Relaxed crystal structures

NdHfIr (P4/nmm), relaxed in r2SCAN:
{"group": "P4/nmm", "origin": 2, "cell": {"a": 4.597, "c": 6.785}, "sites": [["Nd", "2c", 0.25, 0.25, 0.37], ["Hf", "2a", 0.75, 0.25, 0], ["Ir", "2c", 0.25, 0.25, 0.7957]]}
